Relaxed structures from a DFT study of the Σ67 (337)[1-10] symmetric tilt grain boundary in fluorite NiSi2

They can include metastable forms and reference structures, such as a clean host or a free molecule. Learned potentials proposed many of the starting structures, and made any amorphous part.

One form of the boundary (38 Ni and 76 Si atoms), relaxed in r2SCAN:
114
Lattice="3.8085 0 0 1.9043 15.5871 0 0 0 25.5652" pbc="T T T"
Si 2.856 14.421 0.122
Ni 2.856 12.126 0.464
Si 2.856 9.836 0.696
Ni 2.856 2.779 0.93
Si 2.856 5.119 0.868
Si 2.856 0.446 1.085
Si 4.761 11.469 1.635
Ni 4.761 9.151 1.846
Si 0.952 6.814 1.868
Si 0.952 2.069 2.074
Ni 2.856 15.348 2.281
Si 2.856 13.067 2.585
Ni 2.856 6.132 2.944
Si 2.856 8.462 2.975
Si 2.856 3.763 3.052
Si 4.761 14.767 3.545
Ni 4.761 12.398 3.783
Si 0.952 5.334 4.015
Si 4.761 10.067 3.995
Ni 0.952 3.067 4.09
Si 0.952 0.804 4.435
Si 2.856 11.822 5.02
Si 2.856 6.949 5.107
Ni 2.856 9.382 5.146
Si 2.856 2.529 5.451
Ni 2.856 0.256 5.609
Si 4.761 13.518 5.819
Ni 0.952 6.083 6.094
Si 4.761 8.403 6.109
Si 0.952 3.818 6.42
Si 2.856 15.446 7.017
Ni 2.856 13.034 7.108
Si 2.856 10.654 7.192
Si 2.856 5.706 7.455
Ni 0.952 7.151 8.236
Ni 2.856 0.661 8.267
Si 4.761 9.435 8.253
Si 4.761 13.881 8.314
Si 2.856 3.316 8.528
Si 2.856 7.682 9.306
Si 2.856 12.36 9.329
Si 0.952 1.467 9.409
Ni 2.856 10.041 9.419
Ni 0.952 3.701 9.973
Si 0.952 6.009 10.182
Si 4.761 10.764 10.472
Ni 4.761 13.101 10.478
Si 4.761 15.474 10.466
Si 2.856 4.378 11.049
Ni 2.856 6.706 11.413
Si 2.856 9.027 11.471
Si 2.856 13.788 11.583
Ni 0.952 0.502 11.706
Si 0.952 2.797 12.036
Si 0.952 7.4 12.486
Ni 4.761 9.765 12.549
Si 4.761 12.133 12.598
Si 2.856 1.166 12.904
Ni 2.856 3.461 13.246
Si 2.856 5.751 13.479
Si 2.856 10.468 13.65
Ni 2.856 12.808 13.713
Si 2.856 15.141 13.868
Si 0.952 4.118 14.418
Ni 0.952 6.436 14.629
Si 4.761 8.773 14.651
Si 4.761 13.518 14.856
Ni 2.856 0.239 15.064
Si 2.856 2.52 15.368
Ni 2.856 9.456 15.726
Si 2.856 7.125 15.758
Si 2.856 11.824 15.835
Si 0.952 0.82 16.328
Ni 0.952 3.189 16.565
Si 0.952 5.521 16.778
Si 4.761 10.253 16.797
Ni 4.761 12.52 16.873
Si 4.761 14.783 17.217
Si 2.856 3.765 17.802
Ni 2.856 6.205 17.929
Si 2.856 8.638 17.89
Si 2.856 13.058 18.233
Ni 2.856 15.331 18.391
Si 0.952 2.069 18.602
Si 0.952 7.185 18.891
Ni 4.761 9.504 18.876
Si 4.761 11.769 19.203
Si 2.856 0.141 19.799
Ni 2.856 2.553 19.891
Si 2.856 4.933 19.975
Si 2.856 9.881 20.237
Si 0.952 6.152 21.036
Ni 4.761 8.437 21.018
Ni 2.856 14.926 21.049
Si 0.952 1.706 21.096
Si 2.856 12.271 21.311
Si 2.856 3.228 22.112
Si 2.856 7.905 22.089
Ni 2.856 5.546 22.201
Si 4.761 14.12 22.192
Ni 4.761 11.887 22.756
Si 4.761 9.578 22.965
Si 0.952 0.113 23.248
Ni 0.952 2.486 23.26
Si 0.952 4.823 23.254
Si 2.856 11.209 23.831
Ni 2.856 8.882 24.195
Si 2.856 6.56 24.254
Si 2.856 1.8 24.366
Ni 4.761 15.085 24.489
Si 4.761 12.79 24.818
Ni 0.952 5.822 25.331
Si 4.761 8.187 25.268
Si 0.952 3.454 25.38

The cleaved cell (84 Ni and 168 Si atoms), relaxed in r2SCAN:
252
Lattice="7.6171 0 0 -1.9043 15.5871 0 0 0 40.9771" pbc="T T F"
Si 0.022 4.467 6.888
Si 3.83 4.464 6.891
Ni 0.019 6.774 7.078
Ni 3.828 6.773 7.078
Si 0.017 9.105 7.103
Si 3.825 9.104 7.104
Si 0.012 13.885 7.429
Si 3.821 13.885 7.43
Si 1.92 2.951 7.625
Si 5.725 2.951 7.625
Ni 1.913 0.616 7.737
Ni 5.723 0.616 7.737
Si 1.923 7.56 7.97
Si 5.731 7.56 7.971
Ni 1.92 9.938 8.187
Ni 5.728 9.938 8.188
Si 1.916 12.334 8.165
Si 5.724 12.334 8.165
Si 0.009 1.262 8.711
Si 3.818 1.263 8.709
Ni 0.007 3.574 9.079
Ni 3.816 3.574 9.087
Si 0.015 5.875 9.083
Si 3.823 5.875 9.084
Si 0.015 10.59 9.269
Si 3.823 10.59 9.269
Ni 0.011 12.882 9.58
Ni 3.819 12.883 9.581
Si 0.011 15.191 9.72
Si 3.82 15.191 9.72
Si 1.91 4.255 10.121
Si 5.722 4.255 10.122
Ni 1.919 6.617 10.225
Ni 5.727 6.617 10.226
Si 1.922 8.956 10.239
Si 5.73 8.956 10.24
Si 1.915 13.549 10.648
Si 5.724 13.548 10.647
Ni 0.008 0.275 10.94
Ni 3.817 0.277 10.936
Si 0.01 2.588 11.094
Si 3.819 2.589 11.101
Si 0.013 7.258 11.337
Si 3.821 7.258 11.337
Ni 0.017 9.583 11.441
Ni 3.826 9.583 11.441
Si 0.019 11.906 11.614
Si 3.827 11.906 11.615
Si 1.912 0.958 12.073
Si 5.719 0.958 12.073
Ni 1.909 3.283 12.284
Ni 5.726 3.284 12.285
Si 1.915 5.618 12.322
Si 5.724 5.618 12.322
Si 1.92 10.263 12.567
Si 5.728 10.263 12.567
Ni 1.924 12.584 12.771
Ni 5.733 12.584 12.771
Si 1.916 14.899 13.029
Si 5.724 14.898 13.034
Si 0.007 3.94 13.427
Si 3.815 3.944 13.414
Ni 0.011 6.281 13.485
Ni 3.819 6.282 13.485
Si 0.007 8.611 13.551
Si 3.816 8.612 13.551
Si 0.018 13.293 13.9
Si 3.827 13.294 13.898
Ni 1.915 0.003 14.229
Ni 5.719 0.005 14.228
Si 1.902 2.312 14.399
Si 5.723 2.313 14.4
Si 1.913 6.942 14.612
Si 5.724 6.942 14.61
Ni 1.909 9.297 14.69
Ni 5.719 9.297 14.688
Si 1.93 11.632 14.866
Si 5.739 11.632 14.866
Si 0.006 0.653 15.431
Si 3.815 0.652 15.431
Ni 0.002 2.958 15.606
Ni 3.809 2.965 15.566
Si 0.007 5.286 15.597
Si 3.814 5.287 15.596
Si 0.008 10.045 15.805
Si 3.818 10.046 15.804
Ni 0.028 12.351 15.964
Ni 3.839 12.351 15.961
Si 0.008 14.641 16.373
Si 3.812 14.641 16.372
Ni 1.909 5.938 16.741
Ni 5.72 5.935 16.737
Si 1.911 3.588 16.768
Si 5.705 3.588 16.764
Si 1.924 8.295 16.788
Si 5.732 8.292 16.785
Si 1.933 12.999 17.169
Si 5.74 13.006 17.169
Ni 1.898 15.281 17.585
Ni 5.705 15.288 17.567
Si 3.803 1.992 17.717
Si -0.005 1.986 17.783
Si 0.004 6.708 17.793
Si 3.817 6.712 17.787
Ni 0.022 9.05 17.837
Ni 3.836 9.054 17.838
Si 0.079 11.4 18.093
Si 3.894 11.402 18.091
Si 1.884 0.234 18.918
Si 5.705 0.234 18.918
Si 1.867 4.984 18.911
Si 5.696 4.987 18.905
Ni 1.918 2.584 18.97
Ni 5.679 2.589 18.966
Si 1.914 9.751 19.01
Si 5.727 9.765 19.012
Ni 2.028 12.011 19.158
Ni 5.838 12.036 19.166
Si 1.899 14.235 19.727
Si 5.709 14.281 19.746
Si -0.014 3.459 19.945
Si 3.795 3.534 19.911
Ni -0.033 5.803 19.854
Ni 3.779 5.82 19.85
Si -0.124 8.13 19.895
Si 3.686 8.138 19.896
Si 2.564 1.56 21.115
Si 5.079 1.57 21.116
Si 1.878 6.452 21.112
Si 5.69 6.455 21.112
Ni 1.735 8.769 21.111
Ni 5.544 8.778 21.111
Si 1.329 11.08 21.118
Si 5.141 11.09 21.118
Si -0.524 12.508 21.113
Si 3.281 12.5 21.114
Ni 0.047 14.791 21.111
Ni 3.816 14.793 21.111
Si -0.013 3.466 22.291
Si 3.796 3.539 22.322
Si -0.124 8.136 22.328
Si 3.686 8.144 22.328
Ni -0.032 5.809 22.377
Ni 3.78 5.825 22.38
Si 1.899 14.242 22.495
Si 5.709 14.289 22.476
Ni 2.029 12.02 23.08
Ni 5.838 12.045 23.072
Si 1.915 9.758 23.212
Si 5.728 9.772 23.21
Si 1.883 0.24 23.295
Si 5.707 0.24 23.295
Ni 1.92 2.59 23.265
Ni 5.681 2.594 23.269
Si 1.868 4.988 23.317
Si 5.697 4.99 23.323
Si 0.079 11.412 24.151
Si 3.894 11.413 24.153
Si 0.005 6.719 24.433
Si 3.817 6.722 24.439
Ni 0.022 9.061 24.384
Ni 3.837 9.064 24.384
Si -0.003 2.006 24.453
Si 3.805 2.013 24.519
Ni 1.898 15.3 24.627
Ni 5.705 15.306 24.643
Si 1.936 13.016 25.067
Si 5.742 13.022 25.066
Si 1.925 8.301 25.429
Si 5.733 8.299 25.432
Si 1.913 3.598 25.464
Si 5.707 3.597 25.468
Ni 1.909 5.942 25.479
Ni 5.72 5.94 25.484
Si 0.008 14.656 25.838
Si 3.813 14.655 25.839
Ni 0.032 12.372 26.286
Ni 3.842 12.373 26.289
Si 0.008 10.063 26.417
Si 3.818 10.064 26.418
Ni 0.005 2.98 26.634
Si 0.007 5.303 26.631
Si 3.814 5.304 26.631
Ni 3.812 2.987 26.672
Si 0.007 0.668 26.784
Si 3.815 0.668 26.786
Si 1.933 11.649 27.389
Si 5.742 11.65 27.389
Ni 1.91 9.311 27.511
Ni 5.719 9.312 27.513
Si 1.913 6.961 27.606
Si 5.723 6.961 27.608
Si 1.906 2.316 27.836
Si 5.725 2.317 27.835
Ni 1.915 0.006 27.967
Ni 5.72 0.007 27.967
Si 0.021 13.302 28.364
Si 3.829 13.303 28.365
Ni 0.011 6.307 28.729
Ni 3.819 6.309 28.729
Si 0.009 8.641 28.665
Si 3.817 8.641 28.665
Si 0.008 3.956 28.817
Si 3.816 3.961 28.829
Si 1.917 14.916 29.176
Si 5.725 14.916 29.172
Ni 1.928 12.6 29.496
Ni 5.736 12.601 29.496
Si 1.92 10.287 29.649
Si 5.729 10.287 29.65
Ni 1.91 3.292 29.945
Ni 5.725 3.292 29.945
Si 1.915 5.606 29.884
Si 5.724 5.606 29.883
Si 1.911 0.969 30.133
Si 5.719 0.969 30.133
Si 0.023 11.973 30.692
Si 3.831 11.973 30.692
Ni 0.017 9.637 30.758
Ni 3.826 9.637 30.758
Si 0.01 7.275 30.871
Si 3.818 7.276 30.871
Si 0.012 2.61 31.15
Si 3.82 2.611 31.144
Ni 0.006 0.298 31.206
Ni 3.815 0.299 31.21
Si 1.921 13.612 31.651
Si 5.73 13.612 31.651
Ni 1.913 6.59 31.903
Ni 5.722 6.59 31.903
Si 1.921 8.891 31.894
Si 5.73 8.891 31.894
Si 1.911 4.26 32.188
Si 5.724 4.26 32.187
Ni 0.018 12.955 32.74
Ni 3.826 12.955 32.739
Si 0.009 15.346 32.663
Si 3.819 15.346 32.662
Si 0.019 10.584 33.001
Si 3.827 10.585 33
Ni 3.818 3.609 33.145
Ni 0.009 3.608 33.152
Si 0.014 5.947 33.324
Si 3.823 5.948 33.323
Si 0.011 1.28 33.385
Si 3.82 1.283 33.383
Si 1.924 12.131 33.831
Si 5.732 12.132 33.83
Ni 1.925 9.795 33.896
Ni 5.733 9.796 33.895
Si 1.926 7.477 34.089
Si 5.734 7.477 34.089
